Trigonal Ca2NF from first principles

Ca2NF was modelled from Ba2NF (P-3m1; itself a randomly generated crystal) by replacing Ba by Ca.

We optimised the atoms and lattice with plane-wave PBEsol in GPAW, keeping the symmetry. We then ran the hybrid HSE06 (VASP) and all-electron PBE+SOC (FLEUR) on the result. For comparison we relaxed it with the machine-learned potential PET-MAD-S 1.6.

Computing times, on virtual CPUs of a shared server
Method | k-points | One run
PBEsol (GPAW) | 10×10×5 | 1.7 min on 2 CPUs
PBE+SOC (FLEUR) | 10×10×5 | not given
HSE06 (VASP) | 5×5×3 | not given
PET-MAD-S 1.6 | n/a | under 1 s on 1 CPU
One run is the wall time to compute the 4-atom cell from scratch, at fixed geometry with those k-points, plus any analysis of its bands, orbitals and charges, which differs between methods.

A machine-learned potential finds that this structure, once disturbed, distorts and gains at least 99 meV per atom.

The crystal is trigonal (P-3m1). Its primitive cell in POSCAR format:
Ca2NF
1.0
3.4229 0 0
-1.7114 2.9643 0
0 0 6.0421
N F Ca
1 1 2
Direct
0 0 0.5
0 0 0
0.6667 0.3333 0.287
0.3333 0.6667 0.713

Ca has 3 F at 2.63 and 3 N at 2.36 Å.

At 0 K, PBEsol finds a vibration that is very soft or unstable.

Property | Method and value
Band gap (eV) | PBEsol gives 1.62, HSE06 gives 2.68, PBE+SOC gives 1.77
Formation energy (eV/atom) | PBEsol gives −1.988, PET-MAD-S 1.6 gives −2.177
Volume per atom (Å³) | PBEsol gives 15.33, PET-MAD-S 1.6 gives 15.57
Bulk modulus (GPa) | PET-MAD-S 1.6 gives 72
Harmonic-mean electron mass (m_e) | PBEsol gives 0.359, PBE+SOC gives 0.376
Highest TO phonon at Γ (cm⁻¹) | PBEsol gives 522, PET-MAD-S 1.6 gives 530

In PBEsol the valence edge is mainly N p and Ca d; the conduction edge is mainly Ca s and F s.